Relaxed structures from a DFT study of an O vacancy in amorphous Ga-Zn oxide (Ga:Zn = 1:1)

They can include metastable forms and reference structures, such as a clean host or a free molecule. Learned potentials proposed many of the starting structures, and made any amorphous part.

A periodic cell (Ga36O89Zn36), relaxed in r2SCAN:
161
Lattice="12.6973 0 0 0 12.6973 0 0 0 12.6973" pbc="T T T"
O 7.923 0.962 0.014
Zn 7.057 7.408 0.045
O 0.421 7.225 0.188
O 5.316 0.903 0.436
Zn 6.583 2.435 0.455
Ga 0.583 5.49 0.92
O 7.166 11.281 0.974
Zn 11.945 8.729 1.147
O 2.876 11.562 1.079
O 10.232 12.294 1.29
Zn 0.969 11.761 1.438
Zn 2.874 3.156 1.529
O 5.798 6.308 1.498
O 7.795 8.484 1.492
Ga 8.405 12.612 1.479
Zn 10.085 4.593 1.573
Zn 4.092 0.174 1.697
Ga 11.31 1.239 1.748
O 0.451 0.949 1.821
O 3.013 8.185 1.775
O 7.109 3.445 2.021
O 1.997 4.823 1.993
O 0.441 9.964 2.026
O 11.858 5.377 2.096
Ga 6.846 9.875 2.175
O 10.379 2.826 2.332
O 8.698 5.782 2.318
Ga 6.923 5.22 2.488
O 10.747 7.993 2.52
Zn 4.624 7.496 2.615
Ga 8.972 7.587 2.566
O 3.291 1.736 2.751
Ga 1.746 8.964 2.825
O 7.831 0.734 3.001
O 5.385 9.258 3.075
Ga 11.793 6.716 3.341
O 0.874 7.336 3.364
Zn 1.335 0.942 3.544
Ga 7.407 2.445 3.51
O 7.853 10.636 3.526
O 4.88 12.27 3.535
Ga 2.01 5.831 3.55
O 11.094 0.789 3.697
O 3.679 6.37 4.05
Ga 10.349 2.421 4.135
Zn 6.784 12.199 4.059
Ga 4.349 1.264 4.239
Zn 4.284 10.417 4.174
O 6.435 5.246 4.254
O 2.385 9.959 4.254
O 8.45 7.899 4.385
O 5.812 2.385 4.458
Ga 1.394 11.496 4.705
O 8.657 2.873 4.787
Zn 10.763 12.004 4.837
O 1.087 5.155 4.982
Ga 8.298 9.695 5.003
O 1.594 2.125 5.082
O 11.265 6.449 5.054
O 10.027 10.197 5.331
O 11.446 3.287 5.43
Zn 7.199 6.582 5.368
Zn 5.633 4.008 5.515
O 12.455 11.151 5.579
Ga 0.621 3.53 5.654
Zn 9.829 7.437 5.848
Ga 3.852 6.455 5.883
O 6.975 11.805 5.906
O 4.104 0.916 6.002
O 9.765 0.471 6.12
Zn 0.35 6.685 6.12
O 5.476 7.319 6.173
O 4.527 10.163 6.229
Zn 10.512 4.858 6.412
O 8.768 5.914 6.428
Ga 11.432 9.758 6.506
Zn 2.289 1.158 6.614
O 2.312 7.117 6.602
O 7.549 9.106 6.646
Zn 8.005 2.726 6.674
O 4.151 4.767 6.738
Zn 10.942 1.789 6.845
O 1.934 11.832 6.768
Zn 5.582 0.127 6.878
O 12.593 8.418 7.017
Ga 5.718 8.961 6.961
Ga 8.342 12.467 6.968
O 6.705 4.066 7.246
O 12.566 1.053 7.462
O 9.756 3.215 7.494
O 0.95 3.682 7.49
Ga 3.311 10.803 7.45
Ga 0.164 11.945 7.533
O 7.186 1.146 7.616
O 10.085 8.429 7.559
O 11.709 5.919 7.674
O 11.296 11.025 7.843
Zn 8.047 5.559 8.121
Zn 2.801 3.676 8.234
Ga 5.356 4.919 8.221
Ga 8.64 9.415 8.168
Ga 2.297 7.761 8.296
O 8.537 11.248 8.28
O 2.612 1.663 8.524
Ga 11.623 7.658 8.546
O 2.505 9.568 8.513
O 4.471 11.93 8.491
O 6.401 6.299 8.81
O 5.716 9.15 8.831
Zn 0.529 2.183 8.853
Zn 0.072 4.938 8.913
O 3.782 6.958 9.117
Ga 9.706 3.284 9.324
O 1.019 6.948 9.423
O 4.297 4.139 9.51
O 0.508 11.731 9.481
Ga 3.687 0.581 9.562
Zn 7.021 1.225 9.58
O 8.845 4.856 9.699
Zn 11.322 10.851 9.731
Ga 5.434 7.545 9.769
Zn 5.567 10.79 9.843
O 11.479 3.462 9.895
O 1.656 4.296 9.915
O 12.169 9.086 9.857
O 8.798 1.871 10.004
O 8.605 9.28 9.997
Zn 1.275 9.918 9.996
O 5.137 1.553 10.184
Zn 2.71 5.898 10.345
O 10.908 6.903 10.294
Zn 8.54 11.224 10.254
O 6.906 12.147 10.521
O 0.705 1.792 10.767
O 2.762 12.403 10.937
Ga 0.913 0.007 11.014
O 10.205 11.896 10.969
Ga 4.669 3.11 11.053
Ga 9.624 5.752 11.089
Zn 12.625 7.541 11.067
Zn 9.755 8.499 11.314
Ga 1.632 3.257 11.412
Zn 9.51 1.098 11.59
O 5.578 7.357 11.553
O 2.304 9.472 11.569
O 5.042 10.865 11.728
Ga 11.49 3.286 11.782
O 8.772 7.005 12.049
O 5.816 3.959 12.145
Ga 3.266 10.936 12.117
O 2.997 6.038 12.199
O 3.184 2.924 12.262
O 10.212 4.503 12.303
O 0.082 11.757 12.327
Ga 6.242 12.253 12.298
O 11.067 1.7 12.545
O 0.356 4.046 12.471
Zn 4.878 5.699 12.515
O 10.792 9.537 12.545
Ga 10.993 11.341 12.571
Zn 2.495 7.86 12.662

A periodic cell (Ga36O89Zn36), relaxed in HSE06:
161
Lattice="12.6973 0 0 0 12.6973 0 0 0 12.6973" pbc="T T T"
O 7.921 0.956 0.015
Zn 7.073 7.411 0.046
O 0.419 7.213 0.184
O 5.322 0.89 0.44
Zn 6.58 2.431 0.454
Ga 0.577 5.488 0.924
O 7.164 11.276 0.982
O 2.871 11.575 1.063
Zn 11.935 8.732 1.152
O 10.221 12.3 1.278
Zn 0.966 11.752 1.432
Zn 2.88 3.169 1.526
O 5.803 6.305 1.496
O 7.8 8.484 1.504
Ga 8.397 12.612 1.476
Zn 10.088 4.592 1.577
Zn 4.087 0.178 1.701
O 0.434 0.936 1.83
Ga 11.303 1.238 1.751
O 3 8.185 1.785
O 7.1 3.439 2.027
O 1.993 4.832 1.995
O 0.436 9.957 2.035
O 11.861 5.379 2.102
Ga 6.849 9.87 2.18
O 10.389 2.828 2.34
O 8.691 5.779 2.309
Ga 6.92 5.214 2.484
O 10.745 7.976 2.521
Zn 4.617 7.494 2.609
Ga 8.972 7.577 2.568
O 3.296 1.75 2.752
Ga 1.736 8.959 2.834
O 7.822 0.729 2.995
O 5.378 9.261 3.057
Ga 11.796 6.713 3.346
O 0.872 7.333 3.376
Zn 1.323 0.959 3.546
Ga 7.402 2.437 3.51
O 7.836 10.622 3.547
O 4.872 12.274 3.538
Ga 2.008 5.829 3.556
O 11.072 0.786 3.694
Ga 10.345 2.419 4.135
O 3.673 6.367 4.053
Zn 6.78 12.197 4.061
Ga 4.349 1.265 4.233
O 6.436 5.248 4.246
Zn 4.282 10.411 4.171
O 2.38 9.957 4.252
O 8.459 7.884 4.387
O 5.809 2.384 4.451
Ga 1.393 11.49 4.707
O 8.653 2.858 4.783
Zn 10.765 12.003 4.845
O 1.084 5.149 4.981
Ga 8.321 9.67 4.995
O 1.573 2.127 5.089
O 11.27 6.445 5.053
O 10.044 10.175 5.32
O 11.44 3.279 5.434
Zn 7.205 6.567 5.372
Zn 5.624 4.01 5.502
O 12.458 11.152 5.584
Ga 0.613 3.532 5.661
Ga 3.859 6.465 5.881
Zn 9.836 7.421 5.857
O 6.949 11.85 5.915
O 4.1 0.943 5.994
O 9.758 0.463 6.123
Zn 0.355 6.688 6.12
O 5.482 7.329 6.17
O 4.523 10.154 6.234
Zn 10.516 4.853 6.424
O 8.771 5.909 6.44
Ga 11.444 9.762 6.502
Zn 2.285 1.147 6.604
O 2.321 7.117 6.605
O 7.555 9.131 6.641
Zn 8.008 2.74 6.681
O 4.155 4.779 6.728
Zn 10.935 1.779 6.845
O 1.932 11.826 6.777
Zn 5.573 0.167 6.886
O 12.586 8.415 7.012
Ga 5.727 8.967 6.958
Ga 8.324 12.482 6.965
O 6.698 4.071 7.235
O 12.553 1.045 7.482
O 9.759 3.21 7.51
O 0.947 3.681 7.494
Ga 3.312 10.799 7.451
Ga 0.166 11.944 7.54
O 7.189 1.162 7.632
O 10.087 8.432 7.555
O 11.714 5.927 7.677
O 11.307 11.015 7.843
Zn 8.04 5.552 8.133
Zn 2.799 3.668 8.242
Ga 5.351 4.92 8.207
Ga 8.657 9.436 8.154
Ga 2.309 7.754 8.296
O 8.546 11.262 8.267
O 2.612 1.659 8.519
Ga 11.619 7.665 8.54
O 2.508 9.559 8.507
O 4.461 11.931 8.492
O 6.393 6.294 8.801
O 5.72 9.148 8.827
Zn 0.538 2.178 8.855
Zn 0.075 4.939 8.913
O 3.789 6.958 9.118
Ga 9.709 3.285 9.335
O 1.04 6.943 9.427
O 4.305 4.133 9.496
O 0.51 11.726 9.486
Ga 3.681 0.58 9.562
Zn 7.022 1.228 9.594
O 8.859 4.859 9.703
Zn 11.334 10.847 9.73
Ga 5.44 7.542 9.761
Zn 5.561 10.79 9.841
O 11.476 3.463 9.909
O 1.661 4.289 9.918
O 12.175 9.075 9.85
O 8.795 1.888 10.026
O 8.631 9.298 9.977
Zn 1.283 9.911 9.99
O 5.125 1.555 10.182
Zn 8.541 11.236 10.238
Zn 2.707 5.9 10.345
O 10.912 6.902 10.289
O 6.904 12.143 10.528
O 0.712 1.785 10.769
O 2.756 12.399 10.928
Ga 0.913 0.003 11.014
Ga 4.662 3.113 11.045
O 10.207 11.893 10.967
Ga 9.633 5.756 11.089
Zn 12.628 7.527 11.058
Zn 9.76 8.503 11.303
Ga 1.627 3.252 11.411
O 5.607 7.357 11.538
Zn 9.511 1.096 11.6
O 2.305 9.475 11.571
O 5.036 10.866 11.726
Ga 11.49 3.295 11.79
O 8.779 7.013 12.035
O 5.811 3.949 12.134
Ga 3.264 10.939 12.113
O 3.02 6.053 12.189
O 3.18 2.933 12.256
O 10.222 4.517 12.306
O 0.073 11.764 12.324
Ga 6.239 12.242 12.302
O 0.359 4.048 12.471
Zn 4.899 5.708 12.5
O 10.796 9.543 12.541
O 11.061 1.716 12.552
Ga 10.989 11.344 12.568
Zn 2.494 7.861 12.671

A periodic cell (Ga36O89Zn36), relaxed in r2SCAN:
161
Lattice="12.6973 0 0 0 12.6973 0 0 0 12.6973" pbc="T T T"
O 8.095 1.04 0.051
Zn 7.05 7.381 0.093
O 5.47 1.048 0.221
O 0.457 7.216 0.278
Zn 6.757 2.524 0.385
Zn 3.698 1.112 0.881
O 2.898 12.028 0.888
Ga 0.586 5.456 0.992
O 7.26 11.331 0.978
Zn 12.004 8.76 1.234
O 10.374 12.373 1.352
O 5.821 6.28 1.522
O 7.826 8.506 1.481
Zn 1.111 11.838 1.514
Ga 8.514 12.654 1.481
Ga 11.367 1.366 1.639
Zn 10.053 4.615 1.62
O 3.06 8.198 1.806
O 0.529 1.298 1.978
O 7.238 3.465 2.016
O 11.807 5.411 2.124
O 0.544 10.03 2.052
O 1.815 4.695 2.211
Ga 6.901 9.91 2.184
O 10.422 2.811 2.382
O 8.715 5.833 2.398
Ga 6.951 5.219 2.528
Zn 4.672 7.486 2.643
Ga 8.964 7.656 2.638
O 10.754 8.052 2.578
O 3.482 1.832 2.676
Zn 1.841 2.784 2.662
Ga 1.795 8.958 2.862
O 8.043 0.752 3.049
O 5.474 9.219 3.098
Ga 11.771 6.744 3.383
O 0.864 7.372 3.393
Ga 7.47 2.441 3.504
O 8.003 10.607 3.486
Ga 1.993 5.871 3.622
O 5.107 12.126 3.598
Zn 0.6 0.67 3.877
O 11.279 0.769 3.857
Ga 4.465 1.103 4.032
Zn 6.966 12.192 4.031
O 3.669 6.399 4.082
Ga 10.39 2.388 4.181
Zn 4.394 10.408 4.195
O 6.437 5.205 4.285
O 2.47 9.946 4.283
O 8.403 7.955 4.444
O 5.899 2.28 4.457
O 1.508 2.195 4.848
O 8.711 2.866 4.802
Ga 1.386 11.354 4.809
Zn 10.765 11.93 4.949
O 1.083 5.195 5.065
O 11.258 6.5 5.104
Ga 8.207 9.792 5.117
Zn 7.196 6.573 5.374
O 11.454 3.298 5.464
Zn 5.647 3.91 5.501
O 9.98 10.174 5.473
Ga 0.608 3.558 5.682
O 12.446 11.008 5.673
O 4.112 0.788 5.826
Ga 3.861 6.424 5.918
Zn 9.783 7.479 5.874
O 7.171 11.573 5.864
O 9.799 0.459 6.171
Zn 0.336 6.69 6.199
O 5.481 7.275 6.212
O 4.593 10.119 6.275
Zn 2.334 1.132 6.423
Zn 10.502 4.874 6.435
O 8.771 5.914 6.449
Ga 11.392 9.693 6.644
Zn 8.024 2.652 6.667
O 4.172 4.715 6.73
O 2.334 7.097 6.657
Zn 5.603 12.672 6.715
O 7.57 8.999 6.764
O 1.96 11.774 6.767
Zn 10.977 1.785 6.902
Ga 5.738 8.888 7.047
Ga 8.411 12.371 7.008
O 12.627 8.398 7.139
O 6.734 4.002 7.248
O 12.646 1.008 7.371
O 7.176 1.021 7.512
O 9.764 3.197 7.502
O 0.989 3.632 7.493
Ga 3.345 10.748 7.472
Ga 0.189 11.891 7.573
O 11.729 5.872 7.716
O 10.119 8.389 7.653
O 11.293 11.029 7.924
Zn 8.045 5.549 8.134
Zn 2.847 3.668 8.231
Ga 5.392 4.856 8.213
Ga 8.654 9.354 8.268
O 2.676 1.63 8.363
Ga 2.282 7.736 8.351
O 8.551 11.195 8.357
O 4.542 11.882 8.44
Ga 11.677 7.596 8.644
O 2.518 9.548 8.56
Zn 0.673 2.088 8.793
O 6.386 6.271 8.813
O 5.718 9.108 8.911
Zn 0.086 4.868 8.95
O 3.753 6.951 9.203
Ga 9.708 3.294 9.327
Ga 3.752 0.579 9.438
Zn 7.072 1.143 9.498
O 4.32 4.122 9.506
O 0.991 6.924 9.47
O 0.52 11.712 9.524
O 8.837 4.854 9.726
Ga 5.425 7.489 9.825
Zn 11.354 10.811 9.802
O 8.839 1.821 9.938
O 11.466 3.513 9.908
O 1.69 4.257 9.936
Zn 5.607 10.782 9.873
O 5.218 1.544 9.989
O 12.217 9.073 9.96
O 8.658 9.258 10.099
Zn 1.322 9.905 10.064
Zn 8.593 11.195 10.336
Zn 2.723 5.847 10.409
O 10.936 6.884 10.368
O 6.962 12.127 10.557
O 0.724 1.786 10.707
O 2.823 12.386 10.801
Ga 0.985 0.018 11.017
Ga 4.751 3.017 10.997
O 10.263 11.894 11.035
Ga 9.62 5.748 11.118
Zn 12.649 7.518 11.159
Ga 1.707 3.203 11.442
Zn 9.588 1.1 11.534
Zn 9.787 8.498 11.451
O 5.567 7.304 11.604
O 2.331 9.53 11.677
Ga 11.535 3.364 11.767
O 5.082 10.864 11.772
O 3.263 2.572 12.054
O 5.857 3.96 12.069
O 8.773 6.992 12.09
Ga 3.308 11.026 12.123
O 10.222 4.511 12.348
O 2.984 5.995 12.278
Ga 6.281 12.242 12.325
O 0.153 11.921 12.446
O 11.142 1.753 12.496
O 0.422 4.038 12.486
Zn 4.878 5.62 12.555
O 10.874 9.576 12.614
Ga 11.092 11.378 12.63
Zn 2.542 7.852 12.691

A periodic cell (Ga36O89Zn36), relaxed in HSE06:
161
Lattice="12.6973 0 0 0 12.6973 0 0 0 12.6973" pbc="T T T"
Zn 2.539 7.855 0.006
O 8.093 1.039 0.052
Zn 7.063 7.378 0.093
O 5.476 1.034 0.229
O 0.454 7.205 0.275
Zn 6.749 2.523 0.386
Zn 3.706 1.106 0.886
O 2.892 12.028 0.874
Ga 0.58 5.455 0.996
O 7.26 11.329 0.983
Zn 11.991 8.766 1.242
O 10.368 12.387 1.342
O 5.826 6.277 1.52
O 7.831 8.504 1.488
Zn 1.112 11.827 1.504
Ga 8.508 12.659 1.477
Ga 11.365 1.374 1.636
Zn 10.057 4.62 1.622
O 3.049 8.197 1.816
O 0.516 1.302 1.987
O 7.229 3.462 2.023
O 11.808 5.415 2.131
O 0.543 10.025 2.058
O 1.805 4.701 2.217
Ga 6.904 9.905 2.183
O 10.428 2.814 2.386
O 8.708 5.834 2.393
Ga 6.949 5.215 2.526
Zn 4.667 7.483 2.637
Ga 8.962 7.651 2.643
O 10.75 8.04 2.582
O 3.482 1.833 2.678
Zn 1.843 2.785 2.669
Ga 1.788 8.953 2.871
O 8.028 0.747 3.041
O 5.467 9.223 3.076
Ga 11.773 6.743 3.388
O 0.862 7.369 3.402
Ga 7.466 2.434 3.503
O 7.989 10.595 3.497
Ga 1.989 5.869 3.628
O 5.101 12.13 3.606
Zn 0.58 0.685 3.889
O 11.264 0.772 3.864
Ga 4.465 1.105 4.032
Zn 6.96 12.184 4.029
O 3.663 6.395 4.085
Ga 10.389 2.391 4.18
Zn 4.392 10.404 4.186
O 6.439 5.212 4.279
O 2.465 9.948 4.279
O 5.895 2.283 4.449
O 8.406 7.952 4.447
O 8.708 2.849 4.798
Ga 1.381 11.349 4.811
O 1.502 2.205 4.855
Zn 10.766 11.929 4.961
O 1.078 5.192 5.067
O 11.259 6.502 5.104
Ga 8.218 9.784 5.118
Zn 7.2 6.568 5.378
O 11.451 3.295 5.467
Zn 5.643 3.917 5.487
O 9.988 10.16 5.472
Ga 0.602 3.561 5.688
O 12.448 11.008 5.68
O 4.118 0.799 5.823
Ga 3.865 6.432 5.915
Zn 9.784 7.473 5.879
O 7.166 11.588 5.868
O 9.796 0.453 6.181
Zn 0.337 6.694 6.201
O 5.483 7.284 6.21
O 4.589 10.112 6.281
Zn 2.34 1.123 6.416
Zn 10.505 4.876 6.444
O 8.773 5.915 6.46
Ga 11.398 9.696 6.648
Zn 8.028 2.657 6.673
O 4.176 4.725 6.72
O 2.341 7.098 6.659
Zn 5.604 12.683 6.719
O 7.572 9.016 6.765
O 1.959 11.768 6.772
Zn 10.972 1.78 6.9
Ga 5.742 8.891 7.048
Ga 8.402 12.377 7.007
O 12.623 8.398 7.14
O 6.73 4.001 7.237
O 12.637 1.002 7.384
O 7.178 1.025 7.522
O 9.766 3.196 7.514
O 0.988 3.628 7.495
Ga 3.344 10.743 7.471
Ga 0.191 11.892 7.575
O 11.737 5.879 7.72
O 10.124 8.394 7.651
O 11.304 11.025 7.925
Zn 8.04 5.542 8.143
Zn 2.846 3.663 8.232
Ga 5.388 4.851 8.198
Ga 8.668 9.367 8.258
O 8.563 11.202 8.349
O 2.683 1.624 8.359
Ga 2.292 7.731 8.35
O 4.533 11.878 8.442
Ga 11.678 7.601 8.642
O 2.52 9.54 8.553
Zn 0.69 2.076 8.789
O 6.377 6.263 8.801
O 5.717 9.1 8.909
Zn 0.082 4.859 8.951
O 3.756 6.947 9.202
Ga 9.709 3.296 9.336
Ga 3.751 0.575 9.438
Zn 7.072 1.142 9.508
O 4.329 4.108 9.487
O 1.007 6.926 9.475
O 0.525 11.71 9.525
O 8.848 4.857 9.73
Ga 5.427 7.48 9.816
Zn 11.366 10.812 9.802
O 11.462 3.519 9.919
O 1.696 4.253 9.934
Zn 5.603 10.775 9.874
O 5.212 1.538 9.994
O 8.835 1.835 9.952
O 12.22 9.067 9.959
O 8.676 9.271 10.084
Zn 1.327 9.899 10.057
Zn 8.596 11.203 10.325
Zn 2.709 5.854 10.408
O 10.941 6.884 10.362
O 6.961 12.119 10.563
O 0.728 1.781 10.706
O 2.818 12.383 10.795
Ga 0.985 0.017 11.016
Ga 4.743 3.017 10.987
O 10.265 11.892 11.036
Ga 9.629 5.755 11.117
Zn 12.649 7.509 11.153
Ga 1.704 3.199 11.436
Zn 9.789 8.505 11.443
Zn 9.589 1.101 11.541
O 5.593 7.297 11.589
O 2.332 9.534 11.676
Ga 11.537 3.376 11.773
O 5.077 10.865 11.77
O 3.26 2.575 12.042
O 5.851 3.949 12.058
O 8.782 6.999 12.078
Ga 3.306 11.027 12.116
O 10.232 4.526 12.349
O 3 6.01 12.266
Ga 6.279 12.232 12.327
O 0.145 11.929 12.442
O 11.139 1.771 12.499
O 0.428 4.045 12.48
Zn 4.891 5.624 12.546
O 10.875 9.586 12.614
Ga 11.088 11.385 12.63
